Relaxed crystal structures

Sr2H3Cl (P-3m1), relaxed in r2SCANh:
{"group": "P-3m1", "cell": {"a": 4.122, "c": 6.906}, "sites": [["Sr", "2d", "1/3", "2/3", 0.201], ["H", "1a", 0, 0, 0], ["H", "2d", "1/3", "2/3", 0.8403], ["Cl", "1b", 0, 0, 0.5]]}

Ba2H3Cl (P-3m1), relaxed in r2SCANh:
{"group": "P-3m1", "cell": {"a": 4.425, "c": 7.285}, "sites": [["Ba", "2d", "1/3", "2/3", 0.2063], ["H", "1a", 0, 0, 0], ["H", "2d", "1/3", "2/3", 0.8403], ["Cl", "1b", 0, 0, 0.5]]}

Ba2H3I (P-3m1), relaxed in r2SCANh:
{"group": "P-3m1", "cell": {"a": 4.511, "c": 8.085}, "sites": [["Ba", "2d", "1/3", "2/3", 0.1841], ["H", "1a", 0, 0, 0], ["H", "2d", "1/3", "2/3", 0.8559], ["I", "1b", 0, 0, 0.5]]}

La2NH3 (P-3m1), relaxed in r2SCANh:
{"group": "P-3m1", "cell": {"a": 3.855, "c": 6.154}, "sites": [["La", "2d", "1/3", "2/3", 0.2573], ["H", "1a", 0, 0, 0], ["H", "2d", "1/3", "2/3", 0.8566], ["N", "1b", 0, 0, 0.5]]}

Y2NH3 (P-3m1), relaxed in r2SCANh:
{"group": "P-3m1", "cell": {"a": 3.55, "c": 5.71}, "sites": [["Y", "2d", "1/3", "2/3", 0.2563], ["H", "1a", 0, 0, 0], ["H", "2d", "1/3", "2/3", 0.8585], ["N", "1b", 0, 0, 0.5]]}

La2PH3 (P-3m1), relaxed in r2SCANh:
{"group": "P-3m1", "cell": {"a": 4.113, "c": 6.695}, "sites": [["La", "2d", "1/3", "2/3", 0.229], ["H", "1a", 0, 0, 0], ["H", "2d", "1/3", "2/3", 0.862], ["P", "1b", 0, 0, 0.5]]}

Y2PH3 (P-3m1), relaxed in r2SCANh:
{"group": "P-3m1", "cell": {"a": 3.828, "c": 6.255}, "sites": [["Y", "2d", "1/3", "2/3", 0.2258], ["H", "1a", 0, 0, 0], ["H", "2d", "1/3", "2/3", 0.8673], ["P", "1b", 0, 0, 0.5]]}

Lu2PH3 (P-3m1), relaxed in r2SCAN:
{"group": "P-3m1", "cell": {"a": 3.716, "c": 6.066}, "sites": [["Lu", "2d", "1/3", "2/3", 0.2238], ["H", "1a", 0, 0, 0], ["H", "2d", "1/3", "2/3", 0.8691], ["P", "1b", 0, 0, 0.5]]}

Lu2AsH3 (P-3m1), relaxed in r2SCAN:
{"group": "P-3m1", "cell": {"a": 3.764, "c": 6.189}, "sites": [["Lu", "2d", "1/3", "2/3", 0.2176], ["H", "1a", 0, 0, 0], ["H", "2d", "1/3", "2/3", 0.8704], ["As", "1b", 0, 0, 0.5]]}

La2SbH3 (P-3m1), relaxed in r2SCANh:
{"group": "P-3m1", "cell": {"a": 4.244, "c": 7.131}, "sites": [["La", "2d", "1/3", "2/3", 0.2101], ["H", "1a", 0, 0, 0], ["H", "2d", "1/3", "2/3", 0.8672], ["Sb", "1b", 0, 0, 0.5]]}

La2BiH3 (P-3m1), relaxed in r2SCANh:
{"group": "P-3m1", "cell": {"a": 4.267, "c": 7.221}, "sites": [["La", "2d", "1/3", "2/3", 0.2061], ["H", "1a", 0, 0, 0], ["H", "2d", "1/3", "2/3", 0.8681], ["Bi", "1b", 0, 0, 0.5]]}

La2BiH3 (C2/m), relaxed in r2SCANh:
{"group": "C2/m", "cell": {"a": 16.027, "b": 4.194, "c": 7.6, "beta": 114.88}, "sites": [["La", "4i", 0.028, 0, 0.2661], ["La", "4i", 0.2977, 0, 0.3156], ["Bi", "4i", 0.367, 0, 0.9513], ["H", "4i", 0.0946, 0, 0.6203], ["H", "4i", 0.1923, 0, 0.4757], ["H", "4i", 0.4378, 0, 0.5862]]}

La2BiH3 (I4/mcm), relaxed in r2SCANh:
{"group": "I4/mcm", "cell": {"a": 7.732, "c": 7.741}, "sites": [["La", "8h", 0.1579, 0.6579, 0], ["Bi", "4a", 0, 0, 0.25], ["H", "4b", 0, 0.5, 0.25], ["H", "8h", 0.3617, 0.8617, 0]]}
